Relaxed surfaces of Y3MoO6 (R-3)

Miller indices refer to the conventional cell with roughly a = 9.6 Å, c = 11.1 Å. A slab's termination, or an adsorbate's site, needn't be the most stable one. Unless it was free, the lattice is the bulk crystal's, which may come from another functional.

A (0001) slab (8 Mo, 48 O and 24 Y atoms, net moment 4 μB), relaxed in r2SCAN:
80
Lattice="9.4813 0 0 0 16.4221 0 0 0 22.562" pbc="T T F"
Mo 9.309 16.176 7.277
O 1.138 12.415 8.534
O 0.688 9.338 8.551
O 7.739 11.183 8.56
O 5.374 1.145 8.664
O 5.827 4.122 8.729
O 8.8 1.649 8.77
O 2.887 3.134 8.83
O 8.48 15.083 8.773
O 1.772 16.169 8.763
O 6.495 7.971 8.931
O 3.998 9.872 9.022
Y 7.206 13.24 9.136
O 3.589 6.68 9.241
Y 8.621 7.821 9.159
Y 3.127 11.813 9.211
Y 3.92 16.026 9.279
Y 7.885 3.571 9.354
Mo 0.002 10.932 9.449
Mo 4.769 2.76 9.649
Y 7.215 0.348 9.726
Y 1.402 1.745 9.664
Y 2.484 8.49 9.707
Y 6.094 9.979 9.672
Y 0.912 14.264 9.717
Y 5.606 6.157 9.767
O 5.357 12.203 9.805
Y 2.415 5.006 9.861
O 7.866 5.737 9.891
O 5.824 14.955 9.861
O 0.921 6.77 9.974
O 3.137 13.968 9.965
O 0.477 3.782 10.4
O 8.77 12.693 10.533
O 8.355 9.445 10.57
O 1.719 10.843 10.626
O 3.636 1.245 10.653
O 6.689 2.439 10.732
O 4.197 4.252 10.951
Mo 4.795 13.672 11.219
Mo 9.344 5.595 11.347
O 1.168 1.272 11.785
O 7.824 16.348 11.773
O 2.8 8.505 11.926
O 5.852 9.712 11.896
O 0.734 14.653 11.913
O 5.525 6.648 11.959
O 1.7 5.338 12.381
O 3.756 12.395 12.54
O 6.386 13.365 12.553
O 4.184 15.171 12.575
O 8.374 4.369 12.745
O 8.897 7.1 12.717
Y 8.012 9.166 12.735
Y 2.319 10.668 12.735
Y 0.784 3.139 12.825
Y 8.648 13.083 12.768
Y 3.36 0.942 12.858
Y 6.891 2.573 12.971
Mo 4.704 8.228 13.036
Mo 0.015 16.391 12.993
Y 3.879 4.782 13.077
Y 6.407 15.546 13.223
Y 1.59 7.41 13.309
Y 5.618 11.352 13.309
Y 2.337 14.106 13.256
O 5.472 1.054 13.518
O 2.803 2.958 13.549
Y 7.007 6.04 13.481
O 8.801 1.653 13.724
O 0.661 9.429 13.669
O 7.786 11.179 13.68
O 1.097 12.322 13.663
O 5.824 4.271 13.83
O 4.093 9.882 13.914
O 1.744 16.104 13.921
O 3.633 6.869 13.987
O 6.507 8.11 13.991
O 8.368 14.921 13.975
Mo 0.13 10.714 15.141

A (0001) slab with CO added as an adsorbate (1 C, 8 Mo, 49 O and 24 Y atoms), relaxed in r2SCAN with the first 41 atoms held:
82
Lattice="9.4813 0 0 0 16.4221 0 0 0 22.562" pbc="T T F"
Mo 9.309 16.176 6.027
O 0.688 9.338 7.301
O 7.739 11.183 7.31
O 1.138 12.415 7.284
O 5.374 1.145 7.414
O 8.8 1.649 7.52
O 5.827 4.122 7.479
O 8.48 15.083 7.523
O 1.772 16.169 7.513
O 2.887 3.134 7.58
O 6.495 7.971 7.681
O 3.998 9.872 7.772
Y 8.621 7.821 7.909
Y 7.206 13.24 7.886
O 3.589 6.68 7.991
Y 3.127 11.813 7.961
Y 3.92 16.026 8.029
Y 7.885 3.571 8.104
Mo 0.002 10.932 8.199
Y 1.402 1.745 8.414
Mo 4.769 2.76 8.399
Y 6.094 9.979 8.422
Y 7.215 0.348 8.476
Y 5.606 6.157 8.517
Y 2.484 8.49 8.457
Y 0.912 14.264 8.467
Y 2.415 5.006 8.611
O 7.866 5.737 8.641
O 5.357 12.203 8.555
O 5.824 14.955 8.611
O 0.921 6.77 8.724
O 3.137 13.968 8.715
O 0.477 3.782 9.15
O 8.355 9.445 9.32
O 8.77 12.693 9.283
O 3.636 1.245 9.403
O 1.719 10.843 9.376
O 6.689 2.439 9.482
O 4.197 4.252 9.701
Mo 4.795 13.672 9.969
Mo 9.344 5.595 10.097
O 1.167 1.26 10.532
O 7.795 16.273 10.525
O 5.565 6.681 10.69
O 2.829 8.507 10.673
O 5.893 9.767 10.693
O 0.743 14.678 10.683
O 1.702 5.332 11.13
O 3.764 12.344 11.219
Y 8.552 13.21 11.415
O 6.323 13.373 11.372
O 4.149 15.141 11.374
O 8.376 4.379 11.499
O 8.917 7.13 11.45
Y 8.046 9.216 11.504
Y 2.373 10.633 11.489
Y 3.325 0.913 11.604
Y 0.77 3.124 11.572
Y 6.875 2.586 11.718
Mo 0.022 16.367 11.747
Y 3.872 4.756 11.833
Mo 4.746 8.237 11.787
Y 1.617 7.402 12.038
Y 6.37 15.572 12.026
O 0.912 12.294 12.061
Y 7.02 6.056 12.21
Y 5.609 11.383 12.166
Y 2.375 14.047 12.157
O 5.441 1.078 12.255
O 2.786 2.945 12.303
O 8.769 1.647 12.44
O 7.853 11.224 12.521
O 5.828 4.296 12.581
O 0.691 9.395 12.572
O 3.658 6.862 12.712
O 4.135 9.844 12.692
O 1.731 16.088 12.699
O 6.551 8.132 12.752
O 8.349 14.954 12.765
Mo 0.367 11.112 13.62
O 2.932 12.55 14.059
C 2.001 11.722 14.177

A (0001) slab with CO added as an adsorbate (1 C, 8 Mo, 49 O and 24 Y atoms, net moment 2 μB), relaxed in r2SCAN with the first 41 atoms held:
82
Lattice="9.4813 0 0 0 16.4221 0 0 0 22.562" pbc="T T F"
Mo 9.309 16.176 6.027
O 0.688 9.338 7.301
O 7.739 11.183 7.31
O 1.138 12.415 7.284
O 5.374 1.145 7.414
O 8.8 1.649 7.52
O 5.827 4.122 7.479
O 8.48 15.083 7.523
O 1.772 16.169 7.513
O 2.887 3.134 7.58
O 6.495 7.971 7.681
O 3.998 9.872 7.772
Y 8.621 7.821 7.909
Y 7.206 13.24 7.886
O 3.589 6.68 7.991
Y 3.127 11.813 7.961
Y 3.92 16.026 8.029
Y 7.885 3.571 8.104
Mo 0.002 10.932 8.199
Y 1.402 1.745 8.414
Mo 4.769 2.76 8.399
Y 6.094 9.979 8.422
Y 7.215 0.348 8.476
Y 5.606 6.157 8.517
Y 2.484 8.49 8.457
Y 0.912 14.264 8.467
Y 2.415 5.006 8.611
O 7.866 5.737 8.641
O 5.357 12.203 8.555
O 5.824 14.955 8.611
O 0.921 6.77 8.724
O 3.137 13.968 8.715
O 0.477 3.782 9.15
O 8.355 9.445 9.32
O 8.77 12.693 9.283
O 3.636 1.245 9.403
O 1.719 10.843 9.376
O 6.689 2.439 9.482
O 4.197 4.252 9.701
Mo 4.795 13.672 9.969
Mo 9.344 5.595 10.097
O 1.169 1.28 10.531
O 7.821 16.325 10.515
O 5.542 6.668 10.704
O 2.839 8.505 10.664
O 5.873 9.732 10.661
O 0.752 14.643 10.675
O 1.704 5.339 11.123
O 3.757 12.395 11.317
O 6.378 13.369 11.311
O 4.168 15.163 11.337
O 8.373 4.374 11.496
O 8.906 7.097 11.467
Y 8.067 9.185 11.493
Y 2.33 10.634 11.483
Y 8.622 13.135 11.493
Y 3.351 0.944 11.606
Y 0.783 3.143 11.574
Y 6.885 2.587 11.721
Mo 0.01 16.398 11.734
Y 3.876 4.783 11.829
Mo 4.732 8.237 11.79
Y 1.6 7.424 12.034
Y 6.393 15.558 11.99
Y 5.634 11.358 12.083
Y 2.335 14.107 12.061
Y 7.013 6.051 12.226
O 5.466 1.065 12.254
O 2.801 2.963 12.298
O 1.059 12.298 12.335
O 0.677 9.418 12.442
O 8.792 1.658 12.459
O 7.832 11.192 12.451
O 5.824 4.286 12.577
O 3.646 6.88 12.727
O 6.543 8.13 12.75
O 4.116 9.878 12.675
O 8.361 14.95 12.715
O 1.739 16.116 12.665
Mo 0.165 11.114 13.82
C 0.902 11.989 15.383
O 1.383 12.529 16.31

A (0001) slab (8 Mo, 48 O and 24 Y atoms, net moment 4 μB), relaxed in r2SCAN with the first 41 atoms held:
80
Lattice="9.4813 0 0 0 16.4221 0 0 0 22.562" pbc="T T F"
Mo 9.309 16.176 6.027
O 0.688 9.338 7.301
O 7.739 11.183 7.31
O 1.138 12.415 7.284
O 5.374 1.145 7.414
O 8.8 1.649 7.52
O 5.827 4.122 7.479
O 8.48 15.083 7.523
O 1.772 16.169 7.513
O 2.887 3.134 7.58
O 6.495 7.971 7.681
O 3.998 9.872 7.772
Y 8.621 7.821 7.909
Y 7.206 13.24 7.886
O 3.589 6.68 7.991
Y 3.127 11.813 7.961
Y 3.92 16.026 8.029
Y 7.885 3.571 8.104
Mo 0.002 10.932 8.199
Y 1.402 1.745 8.414
Mo 4.769 2.76 8.399
Y 6.094 9.979 8.422
Y 7.215 0.348 8.476
Y 5.606 6.157 8.517
Y 2.484 8.49 8.457
Y 0.912 14.264 8.467
Y 2.415 5.006 8.611
O 7.866 5.737 8.641
O 5.357 12.203 8.555
O 5.824 14.955 8.611
O 0.921 6.77 8.724
O 3.137 13.968 8.715
O 0.477 3.782 9.15
O 8.355 9.445 9.32
O 8.77 12.693 9.283
O 3.636 1.245 9.403
O 1.719 10.843 9.376
O 6.689 2.439 9.482
O 4.197 4.252 9.701
Mo 4.795 13.672 9.969
Mo 9.344 5.595 10.097
O 1.174 1.277 10.533
O 7.83 16.324 10.513
O 5.542 6.659 10.705
O 2.866 8.504 10.655
O 5.872 9.723 10.657
O 0.753 14.629 10.68
O 1.711 5.328 11.109
O 3.741 12.399 11.305
O 6.377 13.384 11.304
O 4.171 15.169 11.337
O 8.378 4.373 11.5
O 8.907 7.097 11.463
Y 8.094 9.205 11.512
Y 2.328 10.618 11.487
Y 8.609 13.133 11.495
Y 3.353 0.949 11.605
Y 0.788 3.145 11.569
Y 6.89 2.593 11.721
Mo 0.011 16.398 11.738
Y 3.884 4.786 11.828
Mo 4.743 8.24 11.787
Y 1.611 7.416 12.017
Y 2.343 14.111 12.05
Y 6.394 15.565 11.983
Y 5.625 11.361 12.064
Y 7.018 6.059 12.219
O 5.468 1.072 12.257
O 2.803 2.964 12.305
O 0.717 9.39 12.412
O 7.799 11.221 12.431
O 1.057 12.3 12.418
O 8.796 1.656 12.462
O 5.831 4.288 12.583
O 3.654 6.876 12.728
O 4.118 9.879 12.676
O 8.355 14.953 12.72
O 1.744 16.116 12.667
O 6.556 8.136 12.751
Mo 0.205 11.206 13.903

A (0001) slab (8 Mo, 48 O and 24 Y atoms, net moment 4 μB), relaxed in HSE06+D4 with the first 41 atoms held:
80
Lattice="9.4813 0 0 0 16.4221 0 0 0 22.562" pbc="T T F"
Mo 9.309 16.176 6.027
O 0.688 9.338 7.301
O 7.739 11.183 7.31
O 1.138 12.415 7.284
O 5.374 1.145 7.414
O 8.8 1.649 7.52
O 5.827 4.122 7.479
O 8.48 15.083 7.523
O 1.772 16.169 7.513
O 2.887 3.134 7.58
O 6.495 7.971 7.681
O 3.998 9.872 7.772
Y 8.621 7.821 7.909
Y 7.206 13.24 7.886
O 3.589 6.68 7.991
Y 3.127 11.813 7.961
Y 3.92 16.026 8.029
Y 7.885 3.571 8.104
Mo 0.002 10.932 8.199
Y 1.402 1.745 8.414
Mo 4.769 2.76 8.399
Y 6.094 9.979 8.422
Y 7.215 0.348 8.476
Y 5.606 6.157 8.517
Y 2.484 8.49 8.457
Y 0.912 14.264 8.467
Y 2.415 5.006 8.611
O 7.866 5.737 8.641
O 5.357 12.203 8.555
O 5.824 14.955 8.611
O 0.921 6.77 8.724
O 3.137 13.968 8.715
O 0.477 3.782 9.15
O 8.355 9.445 9.32
O 8.77 12.693 9.283
O 3.636 1.245 9.403
O 1.719 10.843 9.376
O 6.689 2.439 9.482
O 4.197 4.252 9.701
Mo 4.795 13.672 9.969
Mo 9.344 5.595 10.097
O 1.166 1.271 10.516
O 7.835 16.341 10.491
O 5.854 9.695 10.622
O 0.72 14.66 10.635
O 5.519 6.67 10.678
O 2.819 8.519 10.654
O 1.697 5.339 11.111
O 3.754 12.397 11.264
O 6.386 13.372 11.281
O 4.186 15.175 11.304
O 8.892 7.105 11.437
Y 0.776 3.134 11.544
O 8.375 4.369 11.475
Y 8.01 9.167 11.467
Y 2.32 10.675 11.466
Y 8.646 13.085 11.498
Y 3.36 0.944 11.588
Y 6.888 2.583 11.703
Mo 4.705 8.234 11.747
Mo 0.014 16.389 11.696
Y 3.865 4.779 11.807
Y 2.334 14.113 11.948
Y 6.411 15.552 11.922
Y 1.589 7.418 12.001
Y 5.618 11.354 11.998
O 5.478 1.055 12.22
Y 7 6.046 12.172
O 2.793 2.959 12.26
O 8.801 1.652 12.416
O 0.669 9.423 12.375
O 7.77 11.181 12.374
O 1.103 12.339 12.368
O 5.818 4.287 12.531
O 4.11 9.888 12.614
O 1.74 16.098 12.616
O 3.622 6.883 12.675
O 6.501 8.096 12.697
O 8.36 14.936 12.675
Mo 0.141 10.696 13.855

A (0001) slab with CO added as an adsorbate (1 C, 8 Mo, 49 O and 24 Y atoms), relaxed in HSE06+D4 with the first 41 atoms held:
82
Lattice="9.4813 0 0 0 16.4221 0 0 0 22.562" pbc="T T F"
Mo 9.309 16.176 6.027
O 0.688 9.338 7.301
O 7.739 11.183 7.31
O 1.138 12.415 7.284
O 5.374 1.145 7.414
O 8.8 1.649 7.52
O 5.827 4.122 7.479
O 8.48 15.083 7.523
O 1.772 16.169 7.513
O 2.887 3.134 7.58
O 6.495 7.971 7.681
O 3.998 9.872 7.772
Y 8.621 7.821 7.909
Y 7.206 13.24 7.886
O 3.589 6.68 7.991
Y 3.127 11.813 7.961
Y 3.92 16.026 8.029
Y 7.885 3.571 8.104
Mo 0.002 10.932 8.199
Y 1.402 1.745 8.414
Mo 4.769 2.76 8.399
Y 6.094 9.979 8.422
Y 7.215 0.348 8.476
Y 5.606 6.157 8.517
Y 2.484 8.49 8.457
Y 0.912 14.264 8.467
Y 2.415 5.006 8.611
O 7.866 5.737 8.641
O 5.357 12.203 8.555
O 5.824 14.955 8.611
O 0.921 6.77 8.724
O 3.137 13.968 8.715
O 0.477 3.782 9.15
O 8.355 9.445 9.32
O 8.77 12.693 9.283
O 3.636 1.245 9.403
O 1.719 10.843 9.376
O 6.689 2.439 9.482
O 4.197 4.252 9.701
Mo 4.795 13.672 9.969
Mo 9.344 5.595 10.097
O 1.165 1.262 10.513
O 7.806 16.276 10.493
O 5.562 6.7 10.661
O 2.847 8.523 10.651
O 5.898 9.753 10.665
O 0.732 14.679 10.656
O 1.698 5.335 11.112
O 3.766 12.349 11.208
O 6.336 13.376 11.337
O 4.152 15.144 11.349
O 8.913 7.129 11.425
Y 8.56 13.206 11.398
Y 0.763 3.121 11.542
O 8.375 4.377 11.479
Y 8.046 9.207 11.482
Y 2.375 10.64 11.469
Y 3.326 0.916 11.585
Y 6.872 2.592 11.699
Mo 4.746 8.242 11.749
Mo 0.019 16.368 11.701
Y 3.859 4.755 11.814
Y 1.617 7.413 11.983
O 0.921 12.303 12.036
Y 6.375 15.575 11.971
Y 5.616 11.38 12.099
Y 2.366 14.056 12.101
O 5.448 1.074 12.209
Y 7.012 6.057 12.157
O 2.777 2.946 12.262
O 8.772 1.647 12.384
O 5.822 4.307 12.531
O 0.696 9.4 12.505
O 7.847 11.216 12.475
O 4.153 9.854 12.641
O 1.725 16.085 12.642
O 3.646 6.875 12.654
O 6.544 8.115 12.708
O 8.342 14.966 12.711
Mo 0.348 11.104 13.57
C 1.959 11.729 14.147
O 2.861 12.573 14.054

A (0001) slab with H added as an adsorbate (1 H, 8 Mo, 48 O and 24 Y atoms, net moment 3 μB), relaxed in r2SCAN+U with the first 21 atoms held:
81
Lattice="9.4784 0 0 -0.0001 16.4173 0 0 0 22.6123" pbc="T T F"
Mo 0.054 16.238 6.084
O 2.866 2.834 7.14
O 5.926 4.173 7.148
O 5.475 0.944 7.159
O 1.147 12.418 7.197
O 3.624 6.705 7.285
O 7.727 11.253 7.256
O 8.434 15.045 7.306
O 1.667 16.152 7.307
O 8.8 1.569 7.439
O 0.677 9.288 7.488
O 6.677 7.993 7.629
Y 2.449 4.921 7.655
O 3.997 9.876 7.703
Y 3.927 16.015 7.777
Y 7.84 3.571 7.902
Y 7.141 13.245 7.876
Y 3.092 11.797 7.985
Mo 4.73 2.698 8.132
Mo 9.461 10.971 8.205
Y 8.674 7.799 8.378
Y 5.555 6.142 8.091
Y 2.579 8.343 8.235
Y 6.119 9.986 8.33
Y 7.153 0.347 8.43
Y 1.404 1.811 8.407
Y 0.893 14.207 8.431
O 0.58 3.864 8.483
O 1.098 6.589 8.456
O 5.322 12.193 8.59
O 3.121 14.014 8.581
O 5.783 14.957 8.555
O 7.755 5.638 8.875
O 3.547 1.118 9.211
O 3.926 4.445 9.162
O 8.727 12.767 9.23
O 6.633 2.441 9.254
O 8.3 9.678 9.415
O 1.62 11.09 9.452
Mo 0.141 5.356 9.875
Mo 4.734 13.735 9.942
O 5.259 6.722 10.252
O 2.764 8.532 10.484
O 5.83 9.695 10.54
O 7.477 0.207 10.637
O 1.107 1.525 10.586
O 0.774 14.623 10.599
O 8.99 7.174 10.833
O 8.54 4.159 11.217
Y 7.035 5.93 11.326
O 3.683 12.44 11.285
O 6.366 13.428 11.253
Y 3.251 0.924 11.416
Y 3.847 4.802 11.358
O 1.598 5.208 11.381
O 4.209 15.23 11.359
Y 7.062 2.475 11.45
Mo 4.687 8.199 11.546
Y 8.052 9.178 11.538
Y 2.227 10.66 11.512
Y 8.63 13.066 11.482
Mo 9.451 16.411 11.678
O 5.858 4.237 11.942
Y 1.583 7.387 11.877
Y 5.551 11.352 11.891
Y 2.3 14.153 12.049
Y 0.848 3.105 12.085
Y 6.373 15.519 12.079
O 3.024 2.93 12.215
O 6.573 7.8 12.372
O 7.686 11.192 12.418
O 5.397 1.163 12.535
O 3.636 6.829 12.471
O 0.662 9.301 12.465
O 4.086 9.847 12.54
O 1.062 12.356 12.471
O 1.842 16.19 12.627
O 8.742 1.721 12.659
O 8.337 14.881 12.657
H 5.075 1.808 13.178
Mo 9.463 10.97 14.036

A (0001) slab with H added as an adsorbate (1 H, 8 Mo, 48 O and 24 Y atoms, net moment 3 μB), relaxed in r2SCAN+U with the first 21 atoms held:
81
Lattice="9.4784 0 0 -0.0001 16.4173 0 0 0 22.6123" pbc="T T F"
Mo 0.054 16.238 6.084
O 2.866 2.834 7.14
O 5.926 4.173 7.148
O 5.475 0.944 7.159
O 1.147 12.418 7.197
O 3.624 6.705 7.285
O 7.727 11.253 7.256
O 8.434 15.045 7.306
O 1.667 16.152 7.307
O 8.8 1.569 7.439
O 0.677 9.288 7.488
O 6.677 7.993 7.629
Y 2.449 4.921 7.655
O 3.997 9.876 7.703
Y 3.927 16.015 7.777
Y 7.84 3.571 7.902
Y 7.141 13.245 7.876
Y 3.092 11.797 7.985
Mo 4.73 2.698 8.132
Mo 9.461 10.971 8.205
Y 8.674 7.799 8.378
Y 5.555 6.142 8.085
Y 2.578 8.338 8.23
Y 6.118 9.985 8.329
Y 7.165 0.353 8.409
Y 1.414 1.799 8.419
O 1.089 6.584 8.422
Y 0.89 14.205 8.432
O 0.589 3.845 8.517
O 5.316 12.198 8.552
O 3.11 14.013 8.569
O 5.776 14.96 8.578
O 7.751 5.643 8.859
O 3.573 1.125 9.217
O 3.926 4.448 9.161
O 8.733 12.78 9.237
O 6.633 2.431 9.258
O 8.294 9.686 9.413
O 1.615 11.092 9.452
Mo 0.131 5.368 9.861
Mo 4.716 13.71 9.925
O 5.253 6.744 10.235
O 7.66 0.126 10.547
O 2.743 8.52 10.484
O 5.823 9.712 10.541
O 1.148 1.437 10.595
O 0.822 14.622 10.639
O 8.988 7.192 10.809
O 8.527 4.18 11.2
O 6.353 13.379 11.208
O 1.593 5.224 11.349
Y 7.033 5.934 11.306
O 3.656 12.403 11.266
Y 3.432 0.985 11.432
Y 3.84 4.805 11.361
O 4.125 15.166 11.36
Y 6.981 2.453 11.497
Mo 4.68 8.192 11.542
Y 8.045 9.178 11.532
Y 2.216 10.611 11.503
Y 8.604 13.059 11.492
Mo 9.435 16.394 11.659
O 5.849 4.277 11.922
Y 1.571 7.371 11.885
Y 5.545 11.341 11.909
Y 0.822 3.099 11.989
Y 2.32 14.047 12.029
Y 6.356 15.544 11.974
O 5.457 1.064 12.199
O 2.975 2.953 12.19
O 6.568 7.806 12.364
O 7.679 11.189 12.437
O 3.63 6.83 12.471
O 0.648 9.285 12.476
O 4.069 9.842 12.545
O 1.056 12.319 12.478
O 8.76 1.699 12.644
O 8.323 14.878 12.652
O 1.873 16.178 12.877
H 1.66 0.064 13.764
Mo 9.468 10.952 14.048

A (0001) slab with H added as an adsorbate (1 H, 8 Mo, 48 O and 24 Y atoms, net moment 3 μB), relaxed in r2SCAN+U with the first 21 atoms held:
81
Lattice="9.4784 0 0 -0.0001 16.4173 0 0 0 22.6123" pbc="T T F"
Mo 0.054 16.238 6.084
O 2.866 2.834 7.14
O 5.926 4.173 7.148
O 5.475 0.944 7.159
O 1.147 12.418 7.197
O 3.624 6.705 7.285
O 7.727 11.253 7.256
O 8.434 15.045 7.306
O 1.667 16.152 7.307
O 8.8 1.569 7.439
O 0.677 9.288 7.488
O 6.677 7.993 7.629
Y 2.449 4.921 7.655
O 3.997 9.876 7.703
Y 3.927 16.015 7.777
Y 7.84 3.571 7.902
Y 7.141 13.245 7.876
Y 3.092 11.797 7.985
Mo 4.73 2.698 8.132
Mo 9.461 10.971 8.205
Y 8.674 7.799 8.378
Y 5.558 6.143 8.084
Y 2.578 8.348 8.235
Y 6.119 9.994 8.324
Y 7.163 0.351 8.421
Y 1.415 1.813 8.431
Y 0.895 14.208 8.428
O 0.58 3.865 8.495
O 1.1 6.585 8.473
O 5.323 12.185 8.557
O 3.121 14.009 8.556
O 5.782 14.957 8.557
O 7.75 5.639 8.899
O 3.929 4.455 9.147
O 3.554 1.118 9.214
O 8.734 12.767 9.228
O 6.626 2.454 9.257
O 8.296 9.674 9.413
O 1.617 11.083 9.45
Mo 0.139 5.35 9.893
Mo 4.726 13.716 9.921
O 5.231 6.707 10.265
O 2.759 8.542 10.488
O 5.827 9.717 10.539
O 7.607 0.2 10.57
O 1.21 1.63 10.646
O 0.797 14.637 10.599
O 8.995 7.178 10.841
O 6.364 13.42 11.219
O 8.539 4.193 11.288
Y 3.881 4.965 11.276
Y 7.044 5.941 11.335
O 3.671 12.433 11.278
O 4.172 15.188 11.312
Y 3.374 0.876 11.438
O 1.632 5.182 11.371
Y 6.96 2.44 11.493
Mo 4.687 8.247 11.548
Y 8.055 9.204 11.539
Y 2.22 10.672 11.511
Y 8.618 13.104 11.476
Mo 0.015 0.014 11.668
O 5.801 4.286 11.934
Y 1.564 7.402 11.875
Y 5.555 11.383 11.896
Y 6.367 15.589 12.001
Y 0.779 3.109 12.124
Y 2.3 14.163 12.067
O 5.4 1.113 12.271
O 6.571 7.824 12.361
O 7.686 11.209 12.419
O 3.09 3.015 12.474
O 3.628 6.879 12.471
O 0.66 9.305 12.466
O 4.083 9.867 12.548
O 1.048 12.356 12.479
O 8.353 14.924 12.621
O 1.894 16.207 12.642
O 8.724 1.728 12.654
H 3.816 2.883 13.1
Mo 0.003 11.041 14.037

A (0001) slab with H added as an adsorbate (1 H, 8 Mo, 48 O and 24 Y atoms, net moment 3 μB), relaxed in r2SCAN+U with the first 21 atoms held:
81
Lattice="9.4784 0 0 -0.0001 16.4173 0 0 0 22.6123" pbc="T T F"
Mo 0.054 16.238 6.084
O 2.866 2.834 7.14
O 5.926 4.173 7.148
O 5.475 0.944 7.159
O 1.147 12.418 7.197
O 3.624 6.705 7.285
O 7.727 11.253 7.256
O 8.434 15.045 7.306
O 1.667 16.152 7.307
O 8.8 1.569 7.439
O 0.677 9.288 7.488
O 6.677 7.993 7.629
Y 2.449 4.921 7.655
O 3.997 9.876 7.703
Y 3.927 16.015 7.777
Y 7.84 3.571 7.902
Y 7.141 13.245 7.876
Y 3.092 11.797 7.985
Mo 4.73 2.698 8.132
Mo 9.461 10.971 8.205
Y 8.674 7.799 8.378
Y 5.564 6.148 8.099
Y 2.577 8.347 8.242
Y 7.173 0.35 8.398
Y 1.416 1.817 8.42
Y 6.119 9.999 8.355
Y 0.884 14.2 8.419
O 0.578 3.846 8.506
O 1.091 6.568 8.463
O 5.306 12.229 8.519
O 3.103 14.03 8.592
O 5.791 14.986 8.593
O 7.767 5.623 8.866
O 3.897 4.412 9.146
O 3.55 1.113 9.221
O 8.728 12.785 9.245
O 6.634 2.427 9.277
O 8.306 9.675 9.402
O 1.606 11.114 9.443
Mo 0.128 5.353 9.883
Mo 4.727 13.717 9.927
O 5.263 6.58 10.268
O 7.788 0.134 10.536
O 2.726 8.551 10.474
O 5.866 9.846 10.554
O 0.731 14.736 10.602
O 1.209 1.603 10.661
O 8.984 7.17 10.824
O 3.655 12.459 11.249
O 6.361 13.437 11.233
O 8.544 4.173 11.309
Y 3.901 4.98 11.288
O 1.629 5.139 11.342
Y 3.394 0.87 11.407
Y 7.034 5.969 11.382
O 4.16 15.191 11.353
Y 6.97 2.487 11.478
Mo 4.693 8.27 11.528
Y 8.047 9.226 11.535
Y 2.219 10.646 11.526
Y 8.594 13.078 11.491
Mo 0.023 0.036 11.714
Y 1.588 7.393 11.896
Y 6.389 15.575 11.945
O 5.819 4.25 12.004
Y 5.513 11.38 11.989
Y 2.282 14.115 12.005
Y 0.832 3.159 12.081
O 5.439 1.098 12.167
O 6.617 7.843 12.369
O 1.038 12.385 12.445
O 3.098 2.959 12.472
O 3.554 6.784 12.475
O 0.648 9.306 12.476
O 7.69 11.236 12.463
O 8.788 1.627 12.632
O 4.004 9.981 12.609
O 8.369 14.971 12.637
O 1.773 16.193 12.61
H 3.843 2.939 13.086
Mo 9.455 10.974 14.058

A (0001) slab with H added as an adsorbate (1 H, 8 Mo, 48 O and 24 Y atoms, net moment 3 μB), relaxed in r2SCAN+U with the first 21 atoms held:
81
Lattice="9.4784 0 0 -0.0001 16.4173 0 0 0 22.6123" pbc="T T F"
Mo 0.054 16.238 6.084
O 2.866 2.834 7.14
O 5.926 4.173 7.148
O 5.475 0.944 7.159
O 1.147 12.418 7.197
O 3.624 6.705 7.285
O 7.727 11.253 7.256
O 8.434 15.045 7.306
O 1.667 16.152 7.307
O 8.8 1.569 7.439
O 0.677 9.288 7.488
O 6.677 7.993 7.629
Y 2.449 4.921 7.655
O 3.997 9.876 7.703
Y 3.927 16.015 7.777
Y 7.84 3.571 7.902
Y 7.141 13.245 7.876
Y 3.092 11.797 7.985
Mo 4.73 2.698 8.132
Mo 9.461 10.971 8.205
Y 8.674 7.799 8.378
Y 5.559 6.143 8.084
Y 2.578 8.349 8.234
Y 6.119 9.994 8.326
Y 7.163 0.351 8.421
Y 1.415 1.813 8.43
Y 0.895 14.207 8.43
O 0.581 3.864 8.496
O 1.1 6.584 8.47
O 5.322 12.187 8.558
O 3.119 14.01 8.554
O 5.782 14.958 8.56
O 7.753 5.639 8.897
O 3.93 4.456 9.146
O 3.553 1.118 9.214
O 8.733 12.769 9.228
O 6.626 2.454 9.256
O 8.296 9.674 9.413
O 1.617 11.084 9.45
Mo 0.141 5.351 9.891
Mo 4.722 13.717 9.923
O 5.238 6.707 10.264
O 2.764 8.542 10.485
O 5.825 9.72 10.538
O 7.607 0.2 10.571
O 1.211 1.626 10.645
O 0.798 14.631 10.605
O 8.999 7.179 10.838
O 6.36 13.424 11.22
O 8.542 4.194 11.285
Y 3.885 4.969 11.276
Y 7.049 5.945 11.336
O 3.665 12.434 11.281
O 4.169 15.187 11.32
Y 3.373 0.875 11.437
O 1.633 5.183 11.368
Y 6.961 2.443 11.492
Mo 4.693 8.247 11.548
Y 8.067 9.213 11.545
Y 2.226 10.662 11.508
Y 8.608 13.106 11.474
Mo 0.015 0.015 11.669
O 5.806 4.289 11.935
Y 1.568 7.403 11.873
Y 5.556 11.384 11.897
Y 6.365 15.592 12.005
Y 0.784 3.112 12.122
Y 2.299 14.163 12.079
O 5.398 1.119 12.269
O 6.58 7.828 12.362
O 7.685 11.213 12.417
O 3.095 3.018 12.464
O 3.631 6.876 12.471
O 0.666 9.305 12.46
O 4.087 9.866 12.548
O 1.041 12.351 12.485
O 8.35 14.929 12.618
O 1.892 16.207 12.644
O 8.729 1.73 12.652
H 3.834 2.882 13.071
Mo 0.069 11.133 14.055
